Relaxed point defects in Ni3Y (P-4m2)

Each is one defect in a periodic cell, named by the atoms that it adds and removes. Nearby atoms may have rearranged, and its site needn't be the most stable one. Unless it was free, the lattice is the bulk crystal's, which may come from another functional.

One Ni vacancy (Ni35Y12, net moment 7 μB), relaxed in r2SCAN:
47
Lattice="-9.7927 0 0 0 -9.7927 0 4.8964 4.8964 7.0449" pbc="T T T"
Ni -4.896 -4.896 0
Ni -4.896 0 0.217
Ni -6.099 -7.38 0.882
Ni -3.693 -7.38 0.882
Ni -6.099 -2.412 0.882
Ni -3.693 -2.412 0.882
Ni -8.582 -7.272 0.955
Ni -1.211 -7.272 0.955
Ni -8.582 -2.521 0.955
Ni -1.211 -2.521 0.955
Y -7.555 0 1.419
Y -2.238 0 1.419
Y -7.35 -4.896 1.541
Y -2.443 -4.896 1.541
Ni -4.896 -6.101 2.584
Ni -4.896 -3.692 2.584
Ni -4.896 -1.165 2.579
Ni -4.896 1.165 2.579
Ni 0 -6.101 2.651
Ni 0 -3.691 2.651
Ni 0 -1.253 2.724
Ni 0 1.253 2.724
Y -7.283 -2.386 3.522
Y -2.51 -2.386 3.522
Y -7.283 2.386 3.522
Y -2.51 2.386 3.522
Ni -6.149 -4.896 4.321
Ni -3.644 -4.896 4.321
Ni -1.205 -4.896 4.394
Ni 1.205 -4.896 4.394
Ni -6.062 0 4.466
Ni -3.731 0 4.466
Ni -1.204 0 4.461
Ni 1.204 0 4.461
Y 0 -2.453 5.504
Y 0 2.453 5.504
Y -4.896 -2.659 5.626
Y -4.896 2.659 5.626
Ni -2.375 -3.686 6.09
Ni 2.375 -3.686 6.09
Ni -2.375 3.686 6.09
Ni 2.375 3.686 6.09
Ni -2.484 -1.203 6.162
Ni 2.484 -1.203 6.162
Ni -2.484 1.203 6.162
Ni 2.484 1.203 6.162
Ni -4.896 0 6.827
